Relaxed structures: Cu3Sn with Au on 9 of 30 Cu sites

The cell and atoms relaxed within their starting symmetry. The learned potential PET-MAD chose the sites of any additives.

The crystal (Au9Cu21Sn10), relaxed in r2SCAN:
{"group": "Pm", "cell": {"a": 5.612, "b": 4.412, "c": 25.371, "beta": 96.06}, "sites": [["Au", "1a", 0.0551, 0, 0.5653], ["Au", "1a", 0.2453, 0, 0.9711], ["Au", "1a", 0.4093, 0, 0.3625], ["Au", "1a", 0.6013, 0, 0.7677], ["Au", "1b", 0.1354, 0.5, 0.8359], ["Au", "1b", 0.3928, 0.5, 0.232], ["Au", "1b", 0.5878, 0.5, 0.6341], ["Au", "1b", 0.7823, 0.5, 0.0345], ["Au", "1b", 0.9386, 0.5, 0.4317], ["Cu", "1a", 0.0538, 0, 0.0661], ["Cu", "1a", 0.1017, 0, 0.7725], ["Cu", "1a", 0.1358, 0, 0.2517], ["Cu", "1a", 0.2137, 0, 0.4553], ["Cu", "1a", 0.3385, 0, 0.6584], ["Cu", "1a", 0.3565, 0, 0.1663], ["Cu", "1a", 0.4079, 0, 0.862], ["Cu", "1a", 0.561, 0, 0.5705], ["Cu", "1a", 0.7624, 0, 0.9726], ["Cu", "1a", 0.8472, 0, 0.1667], ["Cu", "1a", 0.9059, 0, 0.3682], ["Cu", "1b", 0.0895, 0.5, 0.6287], ["Cu", "1b", 0.268, 0.5, 0.0357], ["Cu", "1b", 0.4349, 0.5, 0.4264], ["Cu", "1b", 0.5952, 0.5, 0.1398], ["Cu", "1b", 0.6267, 0.5, 0.831], ["Cu", "1b", 0.6563, 0.5, 0.3376], ["Cu", "1b", 0.7822, 0.5, 0.5413], ["Cu", "1b", 0.8507, 0.5, 0.7434], ["Cu", "1b", 0.8877, 0.5, 0.2254], ["Cu", "1b", 0.9784, 0.5, 0.9436], ["Sn", "1a", 0.5441, 0, 0.0735], ["Sn", "1a", 0.6695, 0, 0.267], ["Sn", "1a", 0.7028, 0, 0.4701], ["Sn", "1a", 0.8624, 0, 0.672], ["Sn", "1a", 0.8965, 0, 0.8726], ["Sn", "1b", 0.0866, 0.5, 0.1337], ["Sn", "1b", 0.1327, 0.5, 0.3262], ["Sn", "1b", 0.2927, 0.5, 0.5269], ["Sn", "1b", 0.3271, 0.5, 0.7292], ["Sn", "1b", 0.4835, 0.5, 0.9313]]}
